Relaxed structures from a DFT study of a free-standing (100) film of 12 cation layers cut from anatase (I41/amd) TiO2; bare

They can include metastable forms, forms that only their symmetry keeps from distorting, and reference structures, such as a clean host or a free molecule. Many lattices were held, and may come from another functional. Learned potentials proposed many of the starting structures, and made any amorphous part.

A film (48 O and 24 Ti atoms), relaxed in r2SCAN+rVV10:
72
Lattice="3.7747 0 0 0 9.5298 0 0 0 35.2" pbc="T T F"
O 1.88 0.37 7.009
O 3.767 2.018 7.009
O 1.881 4.228 7.2
O 3.768 7.69 7.203
Ti 1.88 2.421 7.344
Ti 3.768 9.497 7.344
Ti 1.881 4.765 8.968
O 3.769 5.176 9.038
O 1.881 6.745 9.041
Ti 3.769 7.156 8.971
O 1.881 2.68 9.113
O 3.769 9.242 9.113
O 1.883 0.401 11.031
O 3.77 1.997 11.032
O 1.883 4.339 10.96
O 3.77 7.588 10.962
Ti 3.77 0.008 11.063
Ti 1.882 2.39 11.064
Ti 1.883 4.777 12.826
Ti 3.771 7.154 12.827
O 1.883 2.793 12.898
O 3.771 5.175 12.85
O 1.884 6.755 12.852
O 3.771 9.136 12.898
Ti 3.772 0.005 14.804
O 1.885 0.41 14.778
O 3.772 1.989 14.777
Ti 1.884 2.395 14.802
O 1.885 4.381 14.759
O 3.772 7.549 14.759
Ti 1.885 4.774 16.628
Ti 3.773 7.152 16.627
O 1.885 2.793 16.658
O 3.773 5.172 16.656
O 1.885 6.754 16.653
O 3.773 9.133 16.66
O 1.886 0.404 18.548
O 3.773 1.986 18.544
O 1.886 4.365 18.541
O 3.773 7.555 18.54
Ti 3.773 0.006 18.575
Ti 1.886 2.384 18.571
O 1.886 2.776 20.439
Ti 1.886 4.762 20.399
O 3.774 5.167 20.425
O 1.886 6.747 20.423
Ti 3.774 7.152 20.397
O 3.774 9.138 20.442
O 3.774 1.979 22.347
O 1.886 4.36 22.302
O 3.774 7.547 22.302
Ti 3.774 0 22.376
O 1.886 0.398 22.352
Ti 1.886 2.377 22.372
Ti 1.886 4.76 24.137
Ti 3.773 7.142 24.136
O 1.886 2.811 24.237
O 3.774 5.153 24.17
O 1.886 6.749 24.169
O 3.774 9.091 24.24
O 1.886 4.466 26.087
O 3.773 7.433 26.087
O 1.886 0.4 26.162
O 3.773 1.969 26.159
Ti 1.886 2.379 26.23
Ti 3.774 9.519 26.233
Ti 1.886 4.721 27.856
Ti 3.773 7.175 27.856
O 1.886 2.914 27.998
O 3.774 8.982 28
O 3.773 5.124 28.191
O 1.886 6.772 28.191
